Relaxed structures from a DFT study of an adatom of Fe on free-standing monolayer 2H-MoS2

They can include metastable forms and reference structures, such as a clean host or a free molecule. Learned potentials proposed many of the starting structures, and made any amorphous part.

A slab (FeMo36S72, charge +2, net moment 4 μB), relaxed in r2SCAN+rVV10:
109
Lattice="19.0338 0 0 -9.5169 16.4837 0 0 0 19" pbc="T T F"
S 0.004 1.822 7.302
S 3.176 1.83 7.284
S 6.346 1.833 7.272
S 9.516 1.833 7.272
S 12.687 1.829 7.284
S 15.859 1.822 7.302
S -1.586 4.569 7.281
S 1.589 4.575 7.277
S 4.762 4.577 7.275
S 7.931 4.578 7.274
S 11.1 4.577 7.274
S 14.273 4.575 7.276
S -3.175 7.324 7.271
S 0.003 7.325 7.272
S 3.177 7.325 7.278
S 6.349 7.325 7.288
S 9.512 7.325 7.287
S 12.684 7.325 7.277
S -4.767 10.077 7.279
S -1.586 10.076 7.27
S 1.595 10.078 7.28
S 4.771 10.073 7.304
S 7.931 10.071 7.313
S 11.089 10.073 7.302
S -6.35 12.83 7.298
S -3.173 12.825 7.273
S 0.002 12.825 7.274
S 3.179 12.83 7.299
S 6.345 12.818 7.338
S 9.519 12.817 7.338
S -7.927 15.57 7.305
S -4.758 15.573 7.283
S -1.585 15.573 7.271
S 1.587 15.573 7.283
S 4.756 15.57 7.306
S 7.932 15.565 7.338
Mo 6.349 0.005 8.832
Mo 9.513 0.005 8.833
Mo 4.765 2.749 8.834
Mo 7.931 2.747 8.83
Mo 11.098 2.748 8.834
Mo 1.595 2.752 8.843
Mo 14.268 2.752 8.843
Mo 0.002 5.494 8.832
Mo 3.175 5.492 8.833
Mo 6.346 5.489 8.836
Mo 9.516 5.488 8.836
Mo 12.686 5.492 8.832
Mo 15.86 5.494 8.832
Mo -1.586 8.242 8.826
Mo 1.588 8.241 8.832
Mo 4.758 8.231 8.846
Mo 11.103 8.231 8.845
Mo 14.274 8.241 8.831
Mo -6.347 10.989 8.848
Mo -3.172 10.992 8.829
Mo 0 10.992 8.83
Mo 3.174 10.99 8.849
Mo -4.748 13.741 8.84
Mo -1.586 13.741 8.829
Mo 1.577 13.742 8.841
Mo 0.024 0.004 8.879
Mo 3.183 0.006 8.853
Mo 12.68 0.006 8.853
Mo 15.839 0.004 8.879
Mo -1.585 2.746 8.85
Mo 7.931 8.23 8.858
Mo 6.348 10.967 8.885
Mo 9.514 10.966 8.884
Mo 7.933 13.734 8.879
Mo -7.914 13.753 8.875
Mo 4.744 13.753 8.876
S 3.187 1.845 10.4
S 6.35 1.834 10.39
S 9.512 1.834 10.39
S 12.676 1.845 10.4
S 0.015 1.859 10.411
S 15.848 1.859 10.41
S -1.586 4.588 10.394
S 1.59 4.588 10.393
S 4.76 4.577 10.391
S 7.931 4.571 10.392
S 11.102 4.577 10.391
S 14.272 4.588 10.392
S -3.171 7.327 10.385
S -0.002 7.327 10.385
S 3.165 7.317 10.393
S 6.339 7.305 10.404
S 9.523 7.305 10.403
S 12.697 7.317 10.392
S 4.738 10.045 10.414
S 7.931 10.037 10.433
S 11.124 10.044 10.412
S -4.75 10.07 10.391
S -1.586 10.073 10.384
S 1.578 10.07 10.393
S -6.31 12.819 10.406
S -3.161 12.82 10.39
S -0.01 12.82 10.39
S 3.14 12.82 10.407
S 6.293 12.798 10.445
S 9.571 12.796 10.447
S -7.898 15.585 10.426
S -4.738 15.573 10.398
S -1.586 15.571 10.388
S 1.567 15.573 10.399
S 4.729 15.585 10.427
S 7.931 15.614 10.439
Fe 7.929 13.749 11.73

A slab (FeMo36S72, charge +2, net moment 6 μB), relaxed in r2SCAN+rVV10:
109
Lattice="19.0338 0 0 -9.5169 16.4837 0 0 0 19" pbc="T T F"
S 0.002 1.819 7.19
S 3.173 1.829 7.177
S 6.345 1.832 7.169
S 9.518 1.831 7.169
S 12.69 1.828 7.178
S 15.861 1.819 7.19
S -1.585 4.568 7.179
S 1.588 4.574 7.175
S 4.761 4.579 7.172
S 7.931 4.58 7.17
S 11.102 4.579 7.171
S 14.274 4.574 7.174
S -3.175 7.325 7.174
S 0.004 7.325 7.174
S 3.178 7.328 7.176
S 6.348 7.328 7.18
S 9.514 7.329 7.18
S 12.684 7.328 7.175
S -4.768 10.079 7.179
S -1.585 10.077 7.174
S 1.597 10.079 7.18
S 4.773 10.078 7.194
S 7.931 10.076 7.2
S 11.089 10.078 7.193
S -6.355 12.83 7.19
S -3.175 12.825 7.174
S 0.004 12.825 7.174
S 3.184 12.83 7.191
S 6.352 12.824 7.223
S 9.511 12.824 7.223
S -7.931 15.568 7.194
S -4.761 15.57 7.177
S -1.586 15.57 7.17
S 1.59 15.57 7.177
S 4.759 15.568 7.194
S 7.931 15.557 7.22
Mo 3.18 0.005 8.741
Mo 6.347 0.003 8.726
Mo 9.515 0.003 8.726
Mo 12.682 0.004 8.741
Mo 1.592 2.748 8.735
Mo 4.762 2.748 8.726
Mo 7.931 2.747 8.723
Mo 11.1 2.748 8.726
Mo 14.271 2.748 8.735
Mo 17.448 2.741 8.741
Mo 0.002 5.492 8.728
Mo 3.176 5.493 8.727
Mo 6.347 5.491 8.728
Mo 9.516 5.491 8.727
Mo 12.687 5.493 8.727
Mo 15.86 5.492 8.728
Mo -1.586 8.242 8.724
Mo 1.59 8.242 8.729
Mo 4.761 8.237 8.738
Mo 7.931 8.232 8.744
Mo 11.101 8.237 8.737
Mo 14.272 8.242 8.728
Mo -3.173 10.993 8.727
Mo 0.002 10.993 8.728
Mo 3.179 10.992 8.743
Mo 12.683 10.993 8.742
Mo -4.755 13.741 8.735
Mo -1.586 13.74 8.726
Mo 1.584 13.742 8.735
Mo 6.354 10.975 8.766
Mo 9.509 10.974 8.765
Mo 7.931 13.736 8.779
Mo -7.923 13.755 8.76
Mo 4.752 13.755 8.76
Mo -9.497 16.481 8.759
Mo 6.326 16.482 8.759
S 0.01 1.845 10.299
S 3.182 1.84 10.289
S 6.348 1.833 10.279
S 9.514 1.833 10.279
S 12.68 1.84 10.289
S 15.853 1.846 10.299
S -1.586 4.581 10.284
S 1.59 4.582 10.283
S 4.761 4.577 10.281
S 7.931 4.574 10.28
S 11.101 4.577 10.281
S 14.273 4.583 10.283
S -3.172 7.326 10.278
S 0 7.326 10.278
S 3.171 7.321 10.284
S 6.343 7.313 10.292
S 9.52 7.312 10.292
S 12.692 7.321 10.284
S 7.931 10.042 10.322
S -4.756 10.073 10.284
S -1.586 10.074 10.278
S 1.584 10.073 10.285
S 4.749 10.057 10.303
S 11.114 10.057 10.302
S -6.326 12.823 10.299
S -3.167 12.822 10.283
S -0.004 12.822 10.283
S 3.156 12.823 10.299
S 6.313 12.806 10.348
S 9.549 12.804 10.347
S -7.905 15.584 10.318
S -4.746 15.573 10.289
S -1.586 15.571 10.28
S 1.575 15.573 10.29
S 4.734 15.584 10.318
S 7.931 15.599 10.339
Fe 7.935 13.764 11.831

A slab (FeMo36S72, net moment 2 μB), relaxed in r2SCAN+rVV10:
109
Lattice="19.0338 0 0 -9.5169 16.4837 0 0 0 19" pbc="T T F"
S 6.34 1.832 7.435
S 9.518 1.832 7.425
S 12.695 1.833 7.434
S -1.585 4.568 7.445
S 1.586 4.567 7.445
S 4.757 4.572 7.435
S 7.93 4.578 7.425
S 11.104 4.578 7.425
S 14.277 4.574 7.434
S -3.172 7.324 7.424
S 0 7.319 7.427
S 3.172 7.323 7.424
S 6.346 7.325 7.424
S 9.517 7.326 7.425
S 12.688 7.325 7.424
S -4.761 10.075 7.424
S -1.587 10.073 7.42
S 1.587 10.073 7.42
S 4.761 10.074 7.424
S 7.934 10.076 7.434
S 11.099 10.077 7.434
S -6.353 12.827 7.445
S -3.178 12.824 7.428
S 0.001 12.822 7.42
S 3.179 12.824 7.427
S 6.354 12.827 7.444
S -4.768 15.572 7.446
S -1.588 15.569 7.425
S 1.589 15.569 7.424
S 4.77 15.572 7.445
S 0.001 1.813 7.506
S 3.171 1.829 7.461
S 15.865 1.83 7.461
S 9.517 12.823 7.461
S -7.946 15.576 7.506
S 7.948 15.577 7.505
Mo 3.189 0.012 9.022
Mo 6.351 -0.001 8.989
Mo 9.518 -0.001 8.979
Mo 12.684 -0.001 8.988
Mo 15.846 0.013 9.021
Mo 4.765 2.75 9.003
Mo 7.933 2.747 8.983
Mo 11.102 2.748 8.983
Mo 1.606 2.754 9.021
Mo 14.271 2.751 9.002
Mo 17.429 2.755 9.021
Mo -3.175 5.5 8.988
Mo 0.001 5.496 8.995
Mo 3.175 5.499 8.989
Mo 6.347 5.495 8.983
Mo 9.517 5.494 8.98
Mo 12.688 5.496 8.982
Mo -4.758 8.242 8.979
Mo -1.586 8.243 8.978
Mo 1.587 8.243 8.978
Mo 4.758 8.241 8.979
Mo 7.93 8.239 8.982
Mo 11.103 8.239 8.982
Mo -6.341 10.983 8.989
Mo -3.171 10.988 8.979
Mo 0 10.989 8.975
Mo 3.171 10.988 8.978
Mo 6.341 10.984 8.988
Mo 9.517 10.982 9.003
Mo -4.757 13.735 8.996
Mo -1.584 13.736 8.979
Mo 1.586 13.736 8.979
Mo 4.757 13.735 8.995
Mo 7.934 13.715 9.021
Mo 11.1 13.715 9.021
Mo 0 0 9.056
S 6.359 1.831 10.547
S 9.518 1.83 10.537
S 12.678 1.832 10.546
S 4.766 4.589 10.547
S 7.934 4.58 10.537
S 11.101 4.58 10.537
S 14.269 4.59 10.546
S -3.173 7.335 10.538
S 0 7.335 10.539
S 3.173 7.334 10.538
S 6.344 7.326 10.536
S 9.517 7.323 10.537
S 12.69 7.326 10.536
S -4.751 10.068 10.538
S -1.583 10.074 10.533
S 1.584 10.074 10.533
S 4.752 10.068 10.537
S 7.924 10.061 10.546
S 11.109 10.061 10.546
S -3.163 12.816 10.54
S 0.001 12.818 10.533
S 3.165 12.816 10.539
S -1.577 15.564 10.538
S 1.58 15.564 10.538
S 3.192 1.842 10.577
S 15.843 1.843 10.576
S -1.597 4.605 10.555
S 1.597 4.604 10.556
S -6.328 12.798 10.556
S 6.328 12.798 10.556
S 9.517 12.798 10.576
S -4.731 15.564 10.557
S 4.733 15.564 10.556
S 0 1.954 10.69
S -7.827 15.507 10.69
S 7.826 15.507 10.69
Fe -0.002 0.001 11.58

A slab (FeMo36S72, net moment 2 μB), relaxed in r2SCAN+rVV10:
109
Lattice="19.0338 0 0 -9.5169 16.4837 0 0 0 19" pbc="T T F"
S 3.166 1.824 7.543
S 6.343 1.825 7.513
S 9.52 1.826 7.513
S 12.696 1.824 7.543
S 1.577 4.577 7.543
S 4.754 4.576 7.511
S 7.931 4.576 7.501
S 11.108 4.576 7.511
S 14.285 4.577 7.543
S -3.167 7.313 7.535
S -0.004 7.313 7.535
S 3.167 7.327 7.513
S 6.343 7.327 7.501
S 9.52 7.327 7.501
S 12.696 7.327 7.513
S -4.756 10.074 7.52
S -1.586 10.069 7.524
S 1.585 10.074 7.52
S 4.755 10.078 7.513
S 7.931 10.079 7.511
S 11.107 10.078 7.513
S -6.352 12.831 7.535
S -3.175 12.822 7.524
S 0.004 12.822 7.524
S 3.181 12.831 7.535
S 6.342 12.829 7.543
S 9.521 12.829 7.543
S -4.771 15.57 7.535
S -1.586 15.565 7.52
S 1.6 15.57 7.535
S -0.018 1.821 7.64
S 15.88 1.821 7.64
S -1.586 4.544 7.592
S -7.96 15.585 7.592
S 4.789 15.585 7.592
S 7.931 15.588 7.64
Mo 3.181 0.001 9.112
Mo 6.347 -0.001 9.077
Mo 9.515 -0.001 9.077
Mo 12.682 0.001 9.112
Mo 4.769 2.749 9.076
Mo 7.931 2.747 9.062
Mo 11.093 2.749 9.076
Mo 1.616 2.764 9.113
Mo 14.246 2.764 9.113
Mo -3.177 5.501 9.112
Mo 0.006 5.501 9.112
Mo 3.18 5.502 9.076
Mo 6.347 5.495 9.057
Mo 9.515 5.495 9.057
Mo 12.683 5.502 9.076
Mo -4.758 8.244 9.077
Mo -1.586 8.244 9.087
Mo 1.587 8.244 9.077
Mo 4.759 8.241 9.062
Mo 7.931 8.239 9.057
Mo 11.104 8.241 9.062
Mo -6.342 10.988 9.077
Mo -3.171 10.989 9.077
Mo 0 10.989 9.077
Mo 3.171 10.988 9.077
Mo 6.342 10.979 9.076
Mo 9.52 10.979 9.076
Mo -7.927 13.728 9.112
Mo -4.756 13.735 9.087
Mo -1.586 13.736 9.077
Mo 1.585 13.735 9.087
Mo 4.756 13.728 9.112
Mo 7.931 13.702 9.113
Mo 0.002 -0.002 9.195
Mo 15.861 -0.001 9.195
Mo -1.586 2.749 9.194
S 6.357 1.835 10.627
S 9.505 1.835 10.627
S 4.774 4.587 10.624
S 7.931 4.582 10.613
S 11.089 4.587 10.624
S -3.177 7.344 10.647
S 0.006 7.344 10.648
S 3.182 7.334 10.627
S 6.348 7.324 10.613
S 9.514 7.324 10.613
S 12.681 7.334 10.627
S -4.757 10.073 10.633
S -1.586 10.078 10.636
S 1.586 10.073 10.633
S 4.756 10.061 10.627
S 7.931 10.056 10.624
S 11.106 10.061 10.627
S -6.331 12.806 10.648
S -3.167 12.818 10.636
S -0.004 12.818 10.636
S 3.16 12.806 10.648
S -4.739 15.563 10.647
S -1.586 15.567 10.633
S 1.568 15.563 10.648
S 3.216 1.842 10.656
S 12.647 1.842 10.656
S -1.586 4.619 10.69
S 1.618 4.61 10.656
S 14.245 4.61 10.656
S 6.333 12.777 10.656
S 9.529 12.777 10.656
S -7.896 15.548 10.69
S 4.725 15.548 10.69
S 0.132 1.907 10.817
S 15.73 1.908 10.817
S 7.932 15.415 10.818
Fe 17.448 0.915 11.499

A slab (FeMo36S72, net moment 4 μB), relaxed in r2SCAN+rVV10:
109
Lattice="19.0338 0 0 -9.5169 16.4837 0 0 0 19" pbc="T T F"
S 0.001 1.838 7.263
S 3.176 1.832 7.261
S 6.345 1.831 7.258
S 9.518 1.83 7.254
S 12.691 1.831 7.256
S 15.86 1.833 7.259
S -1.587 4.578 7.261
S 1.588 4.577 7.261
S 4.759 4.577 7.257
S 7.931 4.578 7.253
S 11.104 4.578 7.252
S 14.275 4.578 7.256
S -3.172 7.327 7.256
S 0 7.324 7.258
S 3.172 7.325 7.256
S 6.344 7.325 7.254
S 9.517 7.325 7.253
S 12.69 7.326 7.253
S -4.758 10.074 7.257
S -1.586 10.074 7.257
S 1.586 10.073 7.256
S 4.758 10.073 7.256
S 7.932 10.072 7.257
S 11.102 10.073 7.257
S -6.346 12.82 7.263
S -3.174 12.822 7.26
S 0 12.821 7.257
S 3.175 12.822 7.258
S 6.346 12.819 7.262
S 9.517 12.817 7.261
S -7.924 15.564 7.264
S -4.758 15.569 7.263
S -1.585 15.567 7.257
S 1.587 15.567 7.256
S 4.76 15.569 7.262
S 7.925 15.564 7.263
Mo 0 0 8.794
Mo 3.18 0.01 8.822
Mo 6.349 0 8.815
Mo 9.518 0 8.812
Mo 12.687 0 8.813
Mo 15.856 0.011 8.82
Mo 1.6 2.747 8.821
Mo 4.762 2.748 8.816
Mo 7.934 2.747 8.81
Mo 11.103 2.748 8.809
Mo 14.273 2.749 8.814
Mo 17.436 2.748 8.82
Mo -3.174 5.497 8.813
Mo 0 5.495 8.817
Mo 3.175 5.496 8.814
Mo 6.347 5.494 8.81
Mo 9.517 5.494 8.808
Mo 12.688 5.495 8.809
Mo -4.759 8.242 8.811
Mo -1.586 8.242 8.812
Mo 1.586 8.242 8.812
Mo 4.759 8.24 8.811
Mo 7.931 8.239 8.81
Mo 11.103 8.239 8.81
Mo -6.344 10.986 8.815
Mo -3.172 10.989 8.814
Mo 0 10.989 8.812
Mo 3.172 10.989 8.813
Mo 6.344 10.985 8.814
Mo 9.517 10.984 8.816
Mo -4.758 13.736 8.82
Mo -1.585 13.736 8.814
Mo 1.587 13.736 8.813
Mo 4.759 13.736 8.818
Mo 7.937 13.725 8.821
Mo 11.097 13.724 8.822
S 0 1.839 10.398
S 3.185 1.838 10.383
S 6.351 1.834 10.37
S 9.518 1.832 10.367
S 12.685 1.834 10.368
S 15.851 1.838 10.381
S -1.59 4.587 10.372
S 1.59 4.586 10.373
S 4.764 4.582 10.369
S 7.933 4.579 10.365
S 11.102 4.579 10.365
S 14.271 4.582 10.368
S -3.173 7.328 10.368
S 0 7.328 10.369
S 3.173 7.327 10.368
S 6.345 7.324 10.367
S 9.517 7.323 10.365
S 12.688 7.325 10.366
S -4.757 10.071 10.369
S -1.585 10.073 10.369
S 1.586 10.073 10.369
S 4.757 10.07 10.368
S 7.93 10.066 10.369
S 11.103 10.066 10.37
S -6.34 12.813 10.375
S -3.169 12.819 10.371
S 0.001 12.82 10.369
S 3.171 12.819 10.37
S 6.34 12.812 10.374
S 9.516 12.807 10.383
S -7.925 15.564 10.399
S -4.749 15.567 10.375
S -1.582 15.568 10.369
S 1.585 15.568 10.369
S 4.751 15.568 10.373
S 7.924 15.564 10.398
Fe 19.031 0.002 11.748

A slab (FeMo36S72, net moment 4 μB), relaxed in r2SCAN+rVV10:
109
Lattice="19.0338 0 0 -9.5169 16.4837 0 0 0 19" pbc="T T F"
S 4.755 4.576 7.349
S 7.931 4.576 7.34
S 11.107 4.577 7.35
S 6.343 7.326 7.34
S 9.519 7.327 7.34
S 7.931 10.076 7.348
S 3.169 1.826 7.375
S 6.344 1.826 7.351
S 9.518 1.826 7.351
S 12.693 1.826 7.375
S -1.586 4.541 7.43
S 1.58 4.578 7.376
S 14.282 4.579 7.375
S -3.167 7.312 7.375
S -0.005 7.312 7.375
S 3.167 7.327 7.351
S 12.695 7.327 7.351
S -4.756 10.074 7.359
S -1.586 10.069 7.364
S 1.584 10.074 7.359
S 4.755 10.077 7.351
S 11.108 10.076 7.351
S -6.353 12.831 7.374
S -3.175 12.822 7.364
S 0.004 12.822 7.364
S 3.182 12.832 7.374
S 6.342 12.826 7.375
S 9.52 12.826 7.375
S -7.963 15.586 7.428
S -4.773 15.57 7.374
S -1.586 15.565 7.359
S 1.601 15.57 7.374
S 4.792 15.586 7.429
S -0.019 1.82 7.468
S 15.883 1.82 7.468
S 7.931 15.591 7.466
Mo 3.176 0.005 8.949
Mo 6.346 0 8.916
Mo 9.516 0 8.916
Mo 12.686 0.005 8.949
Mo 4.769 2.749 8.913
Mo 7.931 2.747 8.902
Mo 11.093 2.749 8.913
Mo 1.617 2.765 8.938
Mo 14.245 2.764 8.937
Mo 0.007 5.495 8.949
Mo 3.18 5.502 8.913
Mo 6.347 5.495 8.896
Mo 9.515 5.495 8.896
Mo 12.683 5.502 8.913
Mo 15.855 5.495 8.949
Mo -4.759 8.243 8.916
Mo -1.586 8.243 8.927
Mo 1.587 8.243 8.916
Mo 4.759 8.241 8.901
Mo 7.931 8.239 8.896
Mo 11.103 8.241 8.902
Mo -6.344 10.987 8.915
Mo -3.172 10.989 8.918
Mo 0 10.989 8.918
Mo 3.172 10.987 8.915
Mo 6.342 10.979 8.912
Mo 9.521 10.978 8.912
Mo -4.757 13.735 8.926
Mo -1.586 13.736 8.917
Mo 1.586 13.736 8.926
Mo 4.762 13.73 8.948
Mo 7.931 13.701 8.938
Mo 11.101 13.73 8.948
Mo 0 0 9.036
Mo 15.864 0 9.037
Mo -1.585 2.745 9.038
S 3.211 1.844 10.494
S 6.355 1.835 10.466
S 9.507 1.835 10.466
S 12.652 1.845 10.494
S -1.586 4.621 10.532
S 1.617 4.605 10.495
S 4.773 4.586 10.461
S 7.931 4.582 10.453
S 11.09 4.586 10.461
S 14.245 4.604 10.494
S -3.179 7.34 10.485
S 0.007 7.34 10.485
S 3.182 7.333 10.466
S 6.349 7.324 10.453
S 9.513 7.324 10.453
S 12.68 7.333 10.466
S -4.759 10.073 10.472
S -1.586 10.078 10.477
S 1.587 10.073 10.472
S 4.758 10.062 10.466
S 7.931 10.056 10.46
S 11.105 10.062 10.466
S -6.335 12.807 10.485
S -3.168 12.818 10.476
S -0.003 12.818 10.476
S 3.164 12.808 10.484
S 6.338 12.78 10.493
S 9.525 12.78 10.493
S -7.893 15.546 10.531
S 4.722 15.546 10.531
S -4.743 15.566 10.485
S -1.586 15.569 10.472
S 1.571 15.566 10.485
S 0.096 1.886 10.622
S 15.768 1.886 10.624
S 7.931 15.458 10.621
Fe 17.451 0.913 11.66

A slab (FeMo36S72, charge +1, net moment 3 μB), relaxed in r2SCAN+rVV10:
109
Lattice="19.0338 0 0 -9.5169 16.4837 0 0 0 19" pbc="T T F"
S 0.001 1.845 7.305
S 3.179 1.833 7.302
S 6.347 1.833 7.299
S 9.518 1.833 7.296
S 12.69 1.833 7.299
S 15.858 1.834 7.303
S -1.589 4.581 7.302
S 1.59 4.581 7.301
S 4.761 4.578 7.299
S 7.932 4.578 7.295
S 11.103 4.579 7.295
S 14.273 4.578 7.299
S -3.174 7.327 7.297
S 0 7.325 7.298
S 3.173 7.326 7.296
S 6.346 7.324 7.295
S 9.517 7.324 7.295
S 12.688 7.325 7.296
S -4.759 10.072 7.297
S -1.586 10.074 7.297
S 1.586 10.074 7.297
S 4.758 10.072 7.297
S 7.932 10.07 7.299
S 11.101 10.07 7.299
S -6.344 12.816 7.302
S -3.173 12.822 7.3
S 0.001 12.821 7.297
S 3.174 12.822 7.299
S 6.344 12.816 7.302
S 9.517 12.814 7.303
S -7.918 15.56 7.305
S -4.754 15.569 7.303
S -1.584 15.569 7.297
S 1.587 15.569 7.297
S 4.757 15.57 7.303
S 7.92 15.561 7.305
Mo 0.002 0 8.824
Mo 3.186 0.007 8.866
Mo 6.351 0.001 8.856
Mo 9.518 0.001 8.853
Mo 12.686 0.002 8.856
Mo 15.851 0.008 8.866
Mo 4.764 2.749 8.86
Mo 7.934 2.749 8.853
Mo 11.102 2.749 8.853
Mo 1.601 2.754 8.864
Mo 14.272 2.75 8.86
Mo 17.436 2.754 8.865
Mo -3.176 5.498 8.855
Mo 0.001 5.495 8.857
Mo 3.177 5.498 8.855
Mo 6.348 5.494 8.853
Mo 9.517 5.494 8.852
Mo 12.687 5.495 8.853
Mo -1.587 8.242 8.853
Mo 1.587 8.242 8.853
Mo 4.76 8.24 8.852
Mo 7.931 8.238 8.853
Mo 11.102 8.238 8.853
Mo 14.274 8.241 8.853
Mo -3.173 10.988 8.854
Mo 0 10.989 8.853
Mo 3.173 10.989 8.854
Mo 6.343 10.983 8.855
Mo 9.516 10.982 8.86
Mo 12.69 10.983 8.856
Mo -4.758 13.736 8.859
Mo -1.585 13.737 8.854
Mo 1.587 13.737 8.854
Mo 4.759 13.736 8.858
Mo 7.932 13.721 8.865
Mo 11.103 13.72 8.865
S 0.002 1.849 10.415
S 3.185 1.838 10.419
S 6.354 1.834 10.413
S 9.518 1.833 10.41
S 12.683 1.834 10.413
S 15.852 1.838 10.419
S -1.593 4.592 10.414
S 1.594 4.591 10.414
S 4.765 4.584 10.412
S 7.934 4.58 10.409
S 11.101 4.58 10.41
S 14.27 4.585 10.412
S -3.175 7.33 10.41
S 0 7.329 10.41
S 3.174 7.329 10.41
S 6.346 7.324 10.409
S 9.517 7.322 10.409
S 12.688 7.325 10.41
S -4.757 10.069 10.411
S -1.586 10.074 10.41
S 1.586 10.073 10.41
S 4.756 10.069 10.41
S 7.928 10.064 10.412
S 11.104 10.064 10.413
S -6.337 12.807 10.415
S -3.169 12.819 10.412
S 0.001 12.82 10.41
S 3.171 12.819 10.411
S 6.337 12.807 10.415
S 9.517 12.807 10.419
S -7.914 15.558 10.415
S -4.742 15.567 10.415
S -1.581 15.568 10.411
S 1.583 15.568 10.411
S 4.746 15.568 10.415
S 7.917 15.558 10.416
Fe 0.001 0 11.705

A slab (FeMo36S72, charge +1, net moment 3 μB), relaxed in r2SCAN+rVV10:
109
Lattice="19.0338 0 0 -9.5169 16.4837 0 0 0 19" pbc="T T F"
S 6.344 1.83 7.421
S 9.519 1.83 7.421
S 4.757 4.577 7.422
S 7.931 4.578 7.411
S 11.106 4.577 7.422
S -3.17 7.314 7.439
S -0.002 7.314 7.44
S 3.171 7.326 7.421
S 6.344 7.326 7.411
S 9.518 7.326 7.411
S 12.692 7.326 7.421
S -4.758 10.073 7.424
S -1.585 10.069 7.426
S 1.587 10.073 7.424
S 4.758 10.075 7.421
S 7.931 10.075 7.421
S 11.104 10.074 7.421
S -6.353 12.828 7.439
S -3.175 12.822 7.426
S 0.005 12.823 7.426
S 3.183 12.829 7.439
S -4.769 15.572 7.439
S -1.585 15.568 7.424
S 1.599 15.572 7.439
S -0.009 1.826 7.539
S 3.17 1.83 7.451
S 12.693 1.83 7.451
S 15.872 1.826 7.54
S -1.586 4.548 7.492
S 1.584 4.577 7.451
S 14.279 4.577 7.452
S 6.345 12.824 7.451
S 9.518 12.823 7.451
S -7.956 15.583 7.49
S 4.786 15.583 7.492
S 7.932 15.578 7.538
Mo 3.18 0.002 9.016
Mo 6.348 0.001 8.983
Mo 9.515 0.001 8.983
Mo 12.683 0.002 9.017
Mo 7.931 2.749 8.972
Mo 1.624 2.768 9.028
Mo 4.771 2.751 8.987
Mo 11.092 2.751 8.987
Mo 14.239 2.768 9.029
Mo -3.177 5.499 9.017
Mo 0.005 5.499 9.017
Mo 3.182 5.503 8.987
Mo 6.348 5.496 8.969
Mo 9.514 5.496 8.969
Mo 12.68 5.503 8.987
Mo -4.76 8.243 8.983
Mo -1.586 8.242 8.99
Mo 1.589 8.243 8.983
Mo 4.761 8.24 8.972
Mo 7.931 8.238 8.969
Mo 11.102 8.24 8.972
Mo -6.344 10.986 8.983
Mo -3.172 10.989 8.98
Mo 0.001 10.989 8.981
Mo 3.173 10.987 8.983
Mo 6.342 10.976 8.987
Mo 9.52 10.976 8.987
Mo -7.928 13.729 9.016
Mo -4.757 13.736 8.99
Mo -1.585 13.737 8.98
Mo 1.587 13.736 8.99
Mo 4.758 13.729 9.017
Mo 7.932 13.693 9.028
Mo -1.585 2.757 9.093
Mo -9.507 16.478 9.091
Mo 6.338 16.478 9.093
S 6.359 1.834 10.537
S 9.504 1.834 10.537
S 4.775 4.588 10.537
S 7.931 4.582 10.526
S 11.087 4.588 10.537
S 3.182 7.336 10.537
S 6.348 7.324 10.526
S 9.514 7.324 10.526
S 12.68 7.336 10.537
S -4.757 10.074 10.538
S -1.585 10.078 10.539
S 1.586 10.074 10.538
S 4.755 10.06 10.537
S 7.931 10.054 10.536
S 11.108 10.06 10.537
S -3.167 12.818 10.539
S -0.003 12.818 10.539
S -1.586 15.567 10.538
S 3.221 1.839 10.567
S 12.642 1.839 10.567
S -1.586 4.623 10.595
S 1.618 4.616 10.567
S 14.245 4.616 10.567
S -3.178 7.345 10.553
S 0.006 7.345 10.552
S -6.33 12.806 10.552
S 3.16 12.806 10.552
S 6.329 12.775 10.567
S 9.535 12.774 10.566
S -7.892 15.545 10.594
S 4.721 15.546 10.595
S -4.739 15.563 10.552
S 1.568 15.563 10.552
S 0.112 1.894 10.662
S 15.752 1.895 10.664
S 7.932 15.44 10.661
Fe 17.45 0.913 11.589
